Relaxed structures: P6/mmm ZrB2(10-11) on Pmmn Cu3Al(100)

8 cells of ZrB2(10-11) on 5 of Cu3Al(100), with [1-10-1] along [01-1]; the film is strained by +4.1% and −3.0% in the plane and +0.1% along its normal. The learned potential PET-MAD placed the film on the substrate, for up to three pairs of terminations. DFT then relaxed up to 6 Å on each side of the interface, with the rest of the substrate held and the rest of the film rigid, and the same atoms of each slab alone.

The interface (30 Al, 96 B, 90 Cu and 48 Zr atoms), relaxed in r2SCAN+rVV10:
264
Lattice="4.4982 5.0961 0 -13.4946 10.1922 0 0 0 38.4" pbc="T T F"
Al -0.741 2.546 7.325
Al -9.737 7.642 7.325
Al -5.239 7.642 7.325
Al -0.74 7.642 7.325
Al -9.737 12.738 7.325
Cu -2.993 3.82 7.417
Cu 1.505 3.82 7.417
Cu -5.243 5.094 7.417
Cu -0.745 5.094 7.417
Cu 3.753 5.094 7.417
Cu -7.488 6.368 7.417
Cu -2.99 6.368 7.417
Cu 1.508 6.368 7.417
Cu -7.492 8.916 7.417
Cu -2.993 8.916 7.417
Cu -9.742 10.19 7.417
Cu -5.243 10.19 7.417
Cu -11.986 11.464 7.417
Cu -7.488 11.464 7.417
Cu -7.492 14.012 7.417
Cu -1.52 1.283 9.491
Cu 0.72 2.546 9.494
Cu -1.522 3.812 9.489
Cu 2.976 3.812 9.489
Al -3.764 5.096 9.481
Al 0.734 5.096 9.481
Cu -6.018 6.379 9.491
Cu -1.52 6.379 9.491
Cu -8.276 7.642 9.494
Cu -3.778 7.642 9.494
Cu 0.72 7.642 9.494
Cu -10.518 8.908 9.489
Cu -6.02 8.908 9.489
Cu -1.522 8.908 9.489
Al -12.76 10.192 9.481
Al -8.262 10.192 9.481
Al -3.764 10.192 9.481
Cu -10.516 11.475 9.491
Cu -6.018 11.475 9.491
Cu -8.276 12.738 9.494
Al -0.755 2.549 11.563
Cu -2.994 3.824 11.56
Cu 1.504 3.824 11.56
Cu -5.249 5.095 11.557
Cu -0.75 5.095 11.557
Cu 3.748 5.095 11.557
Cu -7.493 6.366 11.56
Cu -2.995 6.366 11.56
Cu 1.504 6.366 11.56
Al -9.752 7.645 11.563
Al -5.253 7.645 11.563
Al -0.755 7.645 11.563
Cu -7.493 8.92 11.56
Cu -2.994 8.92 11.56
Cu -9.747 10.191 11.557
Cu -5.249 10.191 11.557
Cu -11.991 11.462 11.56
Cu -7.493 11.462 11.56
Al -9.752 12.741 11.563
Cu -7.492 14.016 11.56
Cu -1.529 3.795 13.63
Al 0.762 5.094 13.647
Cu -1.536 6.371 13.611
Cu -8.229 7.645 13.627
Cu 0.759 7.628 13.63
Cu -10.54 8.906 13.612
Cu -1.546 8.924 13.619
Al -8.256 10.175 13.638
Cu -6.025 11.447 13.615
Cu -10.545 11.479 13.635
Cu -8.268 12.723 13.649
Cu -1.525 1.275 13.665
Cu 0.737 2.559 13.67
Cu 2.967 3.815 13.658
Al -3.778 5.08 13.659
Cu -6.033 6.38 13.661
Cu -3.779 7.643 13.659
Cu -6.026 8.908 13.67
Al -12.787 10.195 13.67
Al -3.776 10.203 13.678
Cu -0.715 5.082 15.614
Al -9.688 7.623 15.62
Al -0.702 7.682 15.644
Cu -9.728 10.211 15.636
Cu -2.979 3.806 15.734
Cu -5.307 5.096 15.717
Cu -2.993 6.372 15.683
Cu -2.995 8.936 15.732
Cu -7.475 11.443 15.713
Cu -7.496 14.008 15.688
Al -0.721 2.552 15.789
Cu 1.491 3.839 15.81
Cu 3.67 5.104 15.765
Cu -7.505 6.387 15.812
Cu 1.482 6.376 15.819
Al -5.287 7.651 15.8
Cu -7.507 8.917 15.81
Cu -5.249 10.198 15.766
Cu -11.999 11.48 15.753
Al -9.774 12.735 15.75
Cu -1.438 6.347 17.552
Cu -10.444 8.873 17.563
Cu -1.544 4.015 17.74
Al -3.811 5.139 17.71
Al -12.801 10.134 17.715
Cu -6.043 11.652 17.733
Cu -3.772 7.608 17.769
Cu -1.552 8.707 17.799
Cu -10.556 11.247 17.805
Cu -8.29 12.753 17.765
Cu -1.547 1.464 17.877
Cu 2.97 3.729 17.889
Cu -6.032 6.284 17.888
Cu -6.051 9.101 17.876
Al -3.71 10.091 17.928
Al -8.236 10.294 17.938
Cu 0.802 2.451 18.056
Al 0.855 5.088 18.076
Cu 0.767 7.746 18.08
Cu -8.163 7.633 18.217
B 1.768 3.552 19.744
B -2.76 4.76 19.726
B -7.239 6.094 19.739
B 1.754 6.679 19.742
B -2.747 8.015 19.714
B -7.243 9.231 19.743
B -11.743 10.561 19.723
B -7.248 12.412 19.705
Zr -0.743 3.359 20.147
Zr -5.224 4.646 20.128
Zr 3.769 5.289 20.139
Zr -0.754 6.552 20.125
Zr -5.22 7.833 20.112
Zr -9.743 9.103 20.131
Zr -9.715 12.299 20.109
Zr -5.245 11.005 20.16
B 1.22 1.921 20.422
B -3.295 3.142 20.421
B -3.266 6.359 20.392
B -7.796 7.63 20.45
B -3.286 9.557 20.427
B -7.792 10.794 20.423
B -7.762 13.993 20.388
B 1.192 5.08 20.452
B 0.083 1.836 21.888
B 0.072 5.011 21.898
B -4.414 6.288 21.863
B -8.921 7.561 21.896
B 0.073 8.187 21.881
B -4.418 9.477 21.888
B -8.922 10.739 21.881
B -8.909 13.932 21.864
Zr 2.04 3.555 22.239
Zr -2.46 4.822 22.231
Zr -6.955 6.107 22.236
Zr 2.038 6.736 22.241
Zr -2.453 8.018 22.234
Zr -6.96 9.281 22.237
Zr -11.449 10.57 22.23
Zr -6.953 12.47 22.233
B -0.489 3.373 22.611
B -4.983 4.643 22.598
B 4.02 5.284 22.6
B -0.493 6.554 22.604
B -4.979 7.831 22.596
B -9.49 9.104 22.605
B -4.986 11.016 22.614
B -9.479 12.289 22.595
B -1.607 3.304 24.056
B 2.895 5.214 24.054
B -1.61 6.488 24.052
B -6.102 7.761 24.053
B -10.606 9.036 24.052
B -1.607 9.672 24.052
B -6.106 10.948 24.055
B -10.601 12.221 24.051
Zr 0.363 1.845 24.415
Zr 0.36 5.031 24.417
Zr -4.137 6.304 24.409
Zr -8.636 7.579 24.416
Zr 0.36 8.215 24.413
Zr -4.137 9.489 24.415
Zr -8.637 10.764 24.413
Zr -8.634 13.948 24.41
B -2.169 1.66 24.774
B 2.329 3.571 24.774
B -2.169 4.845 24.774
B -6.668 6.119 24.774
B -2.169 8.03 24.774
B -6.668 9.304 24.774
B -11.166 10.578 24.774
B -6.668 12.489 24.774
B 1.211 3.505 26.217
B -3.287 4.779 26.217
B -7.785 6.053 26.217
B 1.211 6.69 26.217
B -3.287 7.964 26.217
B -7.785 9.238 26.217
B -12.284 10.512 26.217
B -7.785 12.423 26.217
Zr -1.31 3.321 26.573
Zr -5.808 4.595 26.573
Zr 3.188 5.232 26.573
Zr -1.31 6.506 26.573
Zr -5.808 7.78 26.573
Zr -10.306 9.054 26.573
Zr -5.808 10.965 26.573
Zr -10.306 12.239 26.573
B 0.652 1.862 26.93
B -3.846 3.136 26.93
B 0.652 5.047 26.93
B -3.846 6.321 26.93
B -8.344 7.595 26.93
B -3.846 9.506 26.93
B -8.344 10.78 26.93
B -8.344 13.965 26.93
B -0.463 1.792 28.394
B -0.463 4.978 28.394
B -4.962 6.251 28.394
B -9.46 7.525 28.394
B -0.463 8.162 28.394
B -4.961 9.437 28.394
B -9.46 10.71 28.394
B -9.46 13.896 28.394
Zr 1.498 3.515 28.705
Zr -3 4.79 28.705
Zr -7.498 6.063 28.705
Zr 1.498 6.7 28.705
Zr -3 7.975 28.705
Zr -7.498 9.249 28.705
Zr -11.997 10.523 28.705
Zr -7.498 12.434 28.705
B -1.029 3.334 29.105
B -5.527 4.609 29.105
B 3.469 5.245 29.105
B -1.029 6.519 29.105
B -5.527 7.793 29.105
B -10.025 9.068 29.105
B -5.527 10.979 29.105
B -10.025 12.253 29.105
B -2.182 3.253 30.635
B 2.316 5.164 30.635
B -2.182 6.438 30.635
B -6.68 7.712 30.635
B -11.178 8.986 30.635
B -2.182 9.623 30.635
B -6.68 10.897 30.635
B -11.178 12.171 30.635
Zr -0.199 1.809 30.885
Zr -0.199 4.994 30.885
Zr -4.697 6.268 30.885
Zr -9.195 7.543 30.885
Zr -0.199 8.179 30.885
Zr -4.697 9.454 30.885
Zr -9.195 10.727 30.885
Zr -9.195 13.913 30.885
B 1.712 3.53 31.128
B -2.786 4.804 31.128
B -7.284 6.078 31.128
B 1.713 6.715 31.128
B -2.786 7.989 31.128
B -7.284 9.263 31.128
B -11.782 10.537 31.128
B -7.284 12.448 31.128

The strained slab of P6/mmm ZrB2(10-11) alone (96 B and 48 Zr atoms), relaxed in r2SCAN+rVV10:
144
Lattice="4.4982 5.0961 0 -13.4946 10.1922 0 0 0 25.6" pbc="T T F"
B 1.89 3.546 7.166
B -2.609 4.82 7.166
B -7.107 6.094 7.166
B 1.89 6.731 7.166
B -2.609 8.005 7.166
B -7.107 9.279 7.166
B -11.605 10.553 7.165
B -7.107 12.464 7.166
Zr -0.739 3.346 7.371
Zr -5.237 4.62 7.371
Zr 3.759 5.257 7.371
Zr -0.739 6.531 7.371
Zr -5.237 7.805 7.371
Zr -9.735 9.079 7.371
Zr -5.237 10.99 7.371
Zr -9.735 12.264 7.371
B 1.275 1.912 7.686
B -3.224 3.186 7.686
B 1.275 5.097 7.686
B -3.224 6.371 7.686
B -7.722 7.645 7.686
B -3.224 9.556 7.686
B -7.722 10.83 7.686
B -7.722 14.015 7.686
B 0.096 1.829 9.16
B 0.096 5.013 9.16
B -4.403 6.287 9.16
B -8.901 7.562 9.16
B 0.096 8.199 9.16
B -4.403 9.473 9.16
B -8.901 10.747 9.16
B -8.901 13.932 9.16
Zr 2.065 3.564 9.585
Zr -2.433 4.839 9.585
Zr -6.932 6.113 9.585
Zr 2.065 6.75 9.585
Zr -2.433 8.024 9.585
Zr -6.932 9.298 9.585
Zr -11.43 10.572 9.585
Zr -6.932 12.483 9.585
B -0.473 3.372 9.881
B -4.971 4.646 9.881
B 4.025 5.282 9.88
B -0.473 6.556 9.881
B -4.971 7.83 9.881
B -9.47 9.105 9.881
B -4.971 11.016 9.881
B -9.47 12.29 9.881
B -1.592 3.305 11.362
B 2.906 5.216 11.361
B -1.592 6.49 11.362
B -6.09 7.764 11.361
B -10.588 9.038 11.362
B -1.592 9.675 11.362
B -6.09 10.949 11.361
B -10.588 12.223 11.362
Zr 0.368 1.847 11.718
Zr -4.131 3.121 11.718
Zr 0.368 5.032 11.718
Zr -4.131 6.306 11.718
Zr -8.629 7.58 11.718
Zr -4.131 9.491 11.718
Zr -8.629 10.765 11.718
Zr -8.629 13.95 11.718
B -2.155 1.662 12.081
B 2.343 3.573 12.081
B -2.155 4.847 12.081
B -6.654 6.121 12.081
B -2.155 8.032 12.081
B -6.654 9.306 12.081
B -11.152 10.58 12.081
B -6.654 12.491 12.081
B 1.225 3.507 13.524
B -3.273 4.781 13.524
B -7.771 6.055 13.524
B 1.225 6.692 13.524
B -3.273 7.966 13.524
B -7.771 9.24 13.524
B -12.27 10.514 13.524
B -7.771 12.425 13.524
Zr -1.296 3.323 13.881
Zr -5.794 4.597 13.881
Zr 3.202 5.234 13.881
Zr -1.296 6.508 13.881
Zr -5.794 7.782 13.881
Zr -10.292 9.056 13.881
Zr -5.794 10.967 13.881
Zr -10.292 12.241 13.881
B 0.666 1.864 14.238
B -3.832 3.138 14.238
B 0.666 5.049 14.238
B -3.832 6.323 14.238
B -8.33 7.597 14.238
B -3.832 9.508 14.238
B -8.33 10.782 14.238
B -8.33 13.967 14.238
B -0.449 1.794 15.702
B -0.449 4.979 15.702
B -4.947 6.253 15.702
B -9.446 7.527 15.702
B -0.449 8.164 15.702
B -4.947 9.438 15.702
B -9.446 10.712 15.702
B -9.446 13.897 15.702
Zr 1.512 3.517 16.012
Zr -2.986 4.791 16.012
Zr -7.484 6.065 16.012
Zr 1.512 6.702 16.012
Zr -2.986 7.976 16.012
Zr -7.484 9.25 16.012
Zr -11.983 10.524 16.012
Zr -7.484 12.435 16.012
B -1.015 3.336 16.413
B -5.513 4.61 16.413
B 3.483 5.247 16.413
B -1.015 6.521 16.413
B -5.513 7.795 16.413
B -10.011 9.069 16.413
B -5.513 10.98 16.413
B -10.011 12.254 16.413
B -2.168 3.255 17.943
B 2.33 5.166 17.943
B -2.168 6.44 17.943
B -6.666 7.714 17.943
B -11.164 8.988 17.943
B -2.168 9.625 17.943
B -6.666 10.899 17.943
B -11.164 12.173 17.943
Zr -0.185 1.811 18.192
Zr -0.185 4.996 18.192
Zr -4.683 6.27 18.192
Zr -9.181 7.544 18.192
Zr -0.185 8.181 18.192
Zr -4.683 9.455 18.192
Zr -9.181 10.729 18.192
Zr -9.181 13.914 18.192
B 1.727 3.532 18.435
B -2.772 4.806 18.435
B -7.27 6.08 18.435
B 1.727 6.717 18.435
B -2.772 7.991 18.435
B -7.27 9.265 18.435
B -11.768 10.539 18.435
B -7.27 12.45 18.435
